Relaxed structures: SrS3

In SrS3, every S atom was replaced by O or Te. Each began in the structure of SrS3, and the atoms and the lattice relaxed within its symmetry.

SrS3 (P-421m), relaxed in PBEsol (VASP):
{"group": "P-42_1m", "cell": {"a": 6.651, "c": 3.863}, "sites": [["S", "2c", 0, 0.5, 0.8043], ["S", "4e", 0.1866, 0.6866, 0.5134], ["Sr", "2a", 0, 0, 0]]}

SrS3 (P-421m), relaxed in vdW-DF3-opt2 (Quantum ESPRESSO):
{"group": "P-42_1m", "cell": {"a": 6.698, "c": 3.88}, "sites": [["S", "2c", 0, 0.5, 0.811], ["S", "4e", 0.1876, 0.6876, 0.5176], ["Sr", "2a", 0, 0, 0]]}

SrS3 (P-421m), relaxed in r2SCAN+D3(BJ) (GPAW):
{"group": "P-42_1m", "cell": {"a": 6.704, "c": 3.916}, "sites": [["S", "2c", 0, 0.5, 0.8073], ["S", "4e", 0.1855, 0.6855, 0.5225], ["Sr", "2a", 0, 0, 0]]}

SrS3 (P-421m), relaxed in B1WC (VASP):
{"group": "P-42_1m", "cell": {"a": 6.644, "c": 3.876}, "sites": [["S", "2c", 0, 0.5, 0.8032], ["S", "4e", 0.1852, 0.6852, 0.5167], ["Sr", "2a", 0, 0, 0]]}

SrS3 (P-421m), relaxed in AM05 (SIESTA):
{"group": "P-42_1m", "cell": {"a": 6.68, "c": 3.874}, "sites": [["S", "2c", 0, 0.5, 0.8048], ["S", "4e", 0.1882, 0.6882, 0.5122], ["Sr", "2a", 0, 0, 0]]}

SrO3 (P-421m), relaxed in PBEsol (VASP):
{"group": "P-42_1m", "cell": {"a": 5.363, "c": 3.405}, "sites": [["O", "2c", 0, 0.5, 0.7609], ["O", "4e", 0.1623, 0.6623, 0.5317], ["Sr", "2a", 0, 0, 0]]}

SrO3 (P-421m), relaxed in r2SCAN (VASP):
{"group": "P-42_1m", "cell": {"a": 5.389, "c": 3.433}, "sites": [["O", "2c", 0, 0.5, 0.7606], ["O", "4e", 0.162, 0.662, 0.5315], ["Sr", "2a", 0, 0, 0]]}

SrO3 (P-421m), relaxed in B1WC (VASP):
{"group": "P-42_1m", "cell": {"a": 5.33, "c": 3.398}, "sites": [["O", "2c", 0, 0.5, 0.7571], ["O", "4e", 0.1607, 0.6607, 0.53], ["Sr", "2a", 0, 0, 0]]}

SrTe3 (P-421m), relaxed in r2SCAN (VASP):
{"group": "P-42_1m", "cell": {"a": 7.926, "c": 4.292}, "sites": [["Sr", "2a", 0, 0, 0], ["Te", "2c", 0, 0.5, 0.8766], ["Te", "4e", 0.2046, 0.7046, 0.4959]]}

SrTe3 (P-421m), relaxed in vdW-DF3-opt2 (Quantum ESPRESSO):
{"group": "P-42_1m", "cell": {"a": 7.838, "c": 4.172}, "sites": [["Sr", "2a", 0, 0, 0], ["Te", "2c", 0, 0.5, 0.9372], ["Te", "4e", 0.2036, 0.7036, 0.4915]]}

SrTe3 (P-421m), relaxed in r2SCAN+D3(BJ) (GPAW):
{"group": "P-42_1m", "cell": {"a": 7.832, "c": 4.231}, "sites": [["Sr", "2a", 0, 0, 0], ["Te", "2c", 0, 0.5, 0.8863], ["Te", "4e", 0.2048, 0.7048, 0.4957]]}

SrTe3 (P-421m), relaxed in B1WC (VASP):
{"group": "P-42_1m", "cell": {"a": 7.759, "c": 4.197}, "sites": [["Sr", "2a", 0, 0, 0], ["Te", "2c", 0, 0.5, 0.8854], ["Te", "4e", 0.2057, 0.7057, 0.4929]]}
